Relaxed structures: Fm-3m Au(110) on Cmc21 Sr2Nb2O7(010)

2 cells of Au(110) on 1 of Sr2Nb2O7(010), with [001] along [100]; the film is strained by −1.8% and −3.7% in the plane and +4.6% along its normal. The learned potential PET-MAD placed the film on the substrate, for up to three pairs of terminations. DFT then relaxed up to 6 Å on each side of the interface, with the rest of the substrate held and the rest of the film rigid, and the same atoms of each slab alone.

The interface (Au16Nb8O28Sr8), relaxed in r2SCAN+rVV10:
60
Lattice="3.9609 0 0 0 5.7132 0 0 0 51.2" pbc="T T F"
O 0.002 1.044 6.823
O 0.003 3.892 7.201
Sr 1.982 2.408 7.512
Nb 0.004 5.456 8.095
O 1.982 5.666 8.477
O 0.002 1.749 9.504
O 0.002 4.607 10.049
Nb 0.012 2.877 10.959
Sr 1.985 0.021 11.111
O 1.982 2.993 11.194
O 0 1.424 12.3
O 0 4.28 12.716
O 1.98 0.142 13.811
Sr 1.98 2.875 13.886
Nb 0 0.006 14.062
O 0 1.74 14.98
O 0 4.558 15.483
O 1.98 2.883 16.535
Nb 0 2.689 16.838
O 0 1.18 17.849
Sr 1.98 5.352 18.006
O 0 3.9 18.251
O 1.98 1.043 20.092
Sr 0 2.495 20.337
O 1.98 4.036 20.493
Nb 1.98 5.546 21.505
O 0 0.026 21.807
O 1.98 1.701 22.86
O 1.98 4.597 23.363
Nb 1.98 2.863 24.281
Sr 0 0.018 24.457
O 0 2.998 24.532
O 1.98 1.424 25.627
O 1.98 4.28 26.042
O 0 0.141 27.141
Sr 0 2.878 27.215
Nb 1.98 0.007 27.386
O 1.98 1.75 28.292
O 1.98 4.564 28.812
O 0 2.872 29.869
Nb 1.981 2.646 30.175
O 1.98 1.084 31.091
Sr 0 5.307 31.204
O 1.98 3.897 31.548
Au 1.989 0.996 33.905
Au 1.989 3.843 33.901
Au 0.008 2.418 35.288
Au 0.008 5.287 35.275
Au 1.988 3.856 36.827
Au 1.988 0.996 36.87
Au 0.008 2.429 38.347
Au 0.008 5.277 38.347
Au 1.988 0.997 39.878
Au 1.988 3.854 39.878
Au 0.007 2.427 41.389
Au 0.007 5.284 41.389
Au 1.988 0.996 42.989
Au 1.988 3.853 42.989
Au 0.01 2.424 44.385
Au 0.01 5.281 44.385

The strained slab of Fm-3m Au(110) alone (Au16), relaxed in r2SCAN+rVV10:
16
Lattice="3.9609 0 0 0 5.7132 0 0 0 24" pbc="T T F"
Au 1.986 0.993 6.721
Au 1.986 3.849 6.721
Au 0.004 2.421 8.118
Au 0.004 5.277 8.118
Au 1.983 0.992 9.716
Au 1.983 3.849 9.716
Au 0.003 2.421 11.23
Au 0.003 5.277 11.23
Au 1.983 0.992 12.772
Au 1.983 3.849 12.772
Au 0.002 2.422 14.283
Au 0.002 5.279 14.283
Au 1.984 0.991 15.883
Au 1.984 3.848 15.883
Au 0.005 2.419 17.279
Au 0.005 5.276 17.279
